Relaxed structures: Fm-3m NaCl(100) on Fm-3m SnTe(100)

5 cells of NaCl(100) on 4 of SnTe(100), with [031] along [011]; the film is strained by +2.1% and +2.1% in the plane and −0.6% along its normal. The learned potential PET-MAD placed the film on the substrate, for up to three pairs of terminations. DFT then relaxed up to 6 Å on each side of the interface, with the rest of the substrate held and the rest of the film rigid, and the same atoms of each slab alone.

The interface (35 Cl, 35 Na, 28 Sn and 28 Te atoms), relaxed in r2SCAN+rVV10:
126
Lattice="8.9622 0 0 0 8.9622 0 0 0 53.76" pbc="T T F"
Te 2.231 2.232 7.387
Te 6.712 2.232 7.387
Te 2.231 6.713 7.387
Te 6.712 6.713 7.387
Sn 0 0.02 7.491
Sn 4.481 0.02 7.491
Sn 0 4.501 7.491
Sn 4.481 4.501 7.491
Sn 2.232 2.244 10.408
Sn 6.713 2.244 10.408
Sn 2.232 6.725 10.408
Sn 6.713 6.725 10.408
Te 4.465 4.472 10.474
Te 8.946 4.472 10.474
Te 4.465 8.953 10.474
Te 8.946 8.953 10.474
Sn 0 0 13.708
Sn 4.481 0 13.708
Te 2.24 2.24 13.708
Te 6.722 2.24 13.708
Sn 0 4.481 13.708
Sn 4.481 4.481 13.708
Te 2.24 6.722 13.708
Te 6.722 6.722 13.708
Te 0 0 16.877
Te 4.481 0 16.877
Sn 2.24 2.24 16.877
Sn 6.722 2.24 16.877
Te 0 4.481 16.877
Te 4.481 4.481 16.877
Sn 2.24 6.722 16.877
Sn 6.722 6.722 16.877
Sn 0 0 20.045
Sn 4.481 0 20.045
Te 2.24 2.24 20.045
Te 6.722 2.24 20.045
Sn 0 4.481 20.045
Sn 4.481 4.481 20.045
Te 2.24 6.722 20.045
Te 6.722 6.722 20.045
Te 4.481 4.444 23.234
Sn 2.252 2.241 23.326
Sn 6.72 2.254 23.32
Te -0.001 4.447 23.284
Sn 2.24 6.706 23.334
Sn 6.705 6.72 23.329
Te -0.001 8.925 23.314
Te 4.482 8.927 23.281
Sn 4.494 0.063 26.247
Sn 4.473 4.531 26.232
Sn 0.005 0.098 26.259
Te 2.253 2.215 26.338
Te 6.719 2.23 26.34
Sn 8.944 4.57 26.251
Te 2.236 6.678 26.339
Te 6.697 6.698 26.343
Cl 4.471 4.27 29.639
Cl 6.241 0.621 29.771
Na 3.523 1.586 29.78
Cl 0.835 2.465 29.797
Na 7.153 3.303 29.756
Na 1.802 5.19 29.782
Cl 8.114 6.005 29.779
Na 5.412 6.942 29.763
Cl 2.706 7.892 29.814
Na 8.953 8.712 29.864
Na 6.253 0.658 32.522
Cl 3.576 1.592 32.541
Na 0.876 2.468 32.529
Cl 7.139 3.35 32.533
Na 4.479 4.259 32.506
Cl 1.807 5.151 32.542
Na 8.073 6.026 32.526
Cl 5.38 6.922 32.535
Na 2.697 7.852 32.536
Cl 8.95 8.728 32.573
Cl 6.265 0.668 35.302
Na 3.577 1.564 35.302
Cl 0.888 2.46 35.302
Na 7.162 3.357 35.302
Cl 4.473 4.253 35.302
Na 1.784 5.149 35.302
Cl 8.058 6.045 35.302
Na 5.369 6.941 35.302
Cl 2.68 7.838 35.302
Na 8.954 8.734 35.302
Na 6.265 0.668 38.06
Cl 3.577 1.564 38.06
Na 0.888 2.46 38.06
Cl 7.162 3.357 38.06
Na 4.473 4.253 38.06
Cl 1.784 5.149 38.06
Na 8.058 6.045 38.06
Cl 5.369 6.941 38.06
Na 2.68 7.838 38.06
Cl 8.954 8.734 38.06
Cl 6.265 0.668 40.819
Na 3.577 1.564 40.819
Cl 0.888 2.46 40.819
Na 7.162 3.357 40.819
Cl 4.473 4.253 40.819
Na 1.784 5.149 40.819
Cl 8.058 6.045 40.819
Na 5.369 6.941 40.819
Cl 2.68 7.838 40.819
Na 8.954 8.734 40.819
Na 6.279 0.674 43.597
Cl 3.577 1.563 43.568
Na 0.902 2.466 43.597
Cl 7.162 3.355 43.568
Na 4.486 4.258 43.597
Cl 1.785 5.147 43.568
Na 8.071 6.051 43.597
Cl 5.37 6.94 43.568
Na 2.694 7.843 43.597
Cl 8.955 8.732 43.568
Na 3.582 1.564 46.286
Na 7.167 3.356 46.286
Na 1.79 5.149 46.286
Na 5.375 6.941 46.286
Na 8.96 8.733 46.286
Cl 6.269 0.665 46.388
Cl 0.892 2.458 46.388
Cl 4.477 4.25 46.388
Cl 8.062 6.043 46.388
Cl 2.684 7.835 46.388

The strained slab of Fm-3m NaCl(100) alone (35 Cl and 35 Na atoms), relaxed in r2SCAN+rVV10:
70
Lattice="8.9622 0 0 0 8.9622 0 0 0 30.24" pbc="T T F"
Cl 6.264 0.665 6.795
Cl 0.883 2.458 6.795
Cl 4.468 4.251 6.794
Cl 8.053 6.042 6.799
Cl 2.674 7.834 6.791
Na 3.575 1.564 6.895
Na 7.159 3.348 6.903
Na 1.78 5.144 6.894
Na 5.367 6.936 6.893
Na 8.954 8.724 6.896
Na 6.261 0.668 9.577
Cl 3.57 1.561 9.609
Na 0.882 2.464 9.577
Cl 7.153 3.355 9.615
Na 4.47 4.253 9.575
Cl 1.775 5.148 9.613
Na 8.053 6.053 9.579
Cl 5.363 6.942 9.611
Na 2.679 7.836 9.576
Cl 8.951 8.735 9.614
Cl 6.261 0.669 12.363
Na 3.573 1.565 12.363
Cl 0.884 2.461 12.363
Na 7.157 3.357 12.363
Cl 4.469 4.253 12.363
Na 1.78 5.15 12.363
Cl 8.054 6.046 12.363
Na 5.365 6.942 12.363
Cl 2.676 7.838 12.363
Na 8.95 8.735 12.363
Na 6.261 0.669 15.122
Cl 3.573 1.565 15.122
Na 0.884 2.461 15.122
Cl 7.157 3.357 15.122
Na 4.469 4.253 15.122
Cl 1.78 5.15 15.122
Na 8.054 6.046 15.122
Cl 5.365 6.942 15.122
Na 2.676 7.838 15.122
Cl 8.95 8.735 15.122
Cl 6.261 0.669 17.88
Na 3.573 1.565 17.88
Cl 0.884 2.461 17.88
Na 7.157 3.357 17.88
Cl 4.469 4.253 17.88
Na 1.78 5.15 17.88
Cl 8.054 6.046 17.88
Na 5.365 6.942 17.88
Cl 2.676 7.838 17.88
Na 8.95 8.735 17.88
Cl 3.573 1.563 20.629
Cl 7.158 3.356 20.629
Cl 1.781 5.148 20.629
Cl 5.366 6.941 20.629
Cl 8.951 8.733 20.629
Na 6.275 0.674 20.658
Na 0.897 2.467 20.658
Na 4.482 4.259 20.658
Na 8.067 6.051 20.658
Na 2.69 7.844 20.658
Na 3.578 1.564 23.347
Na 7.163 3.357 23.347
Na 1.786 5.149 23.347
Na 5.371 6.942 23.347
Na 8.956 8.734 23.347
Cl 6.265 0.666 23.449
Cl 0.887 2.458 23.449
Cl 4.472 4.251 23.449
Cl 8.057 6.043 23.449
Cl 2.68 7.836 23.449
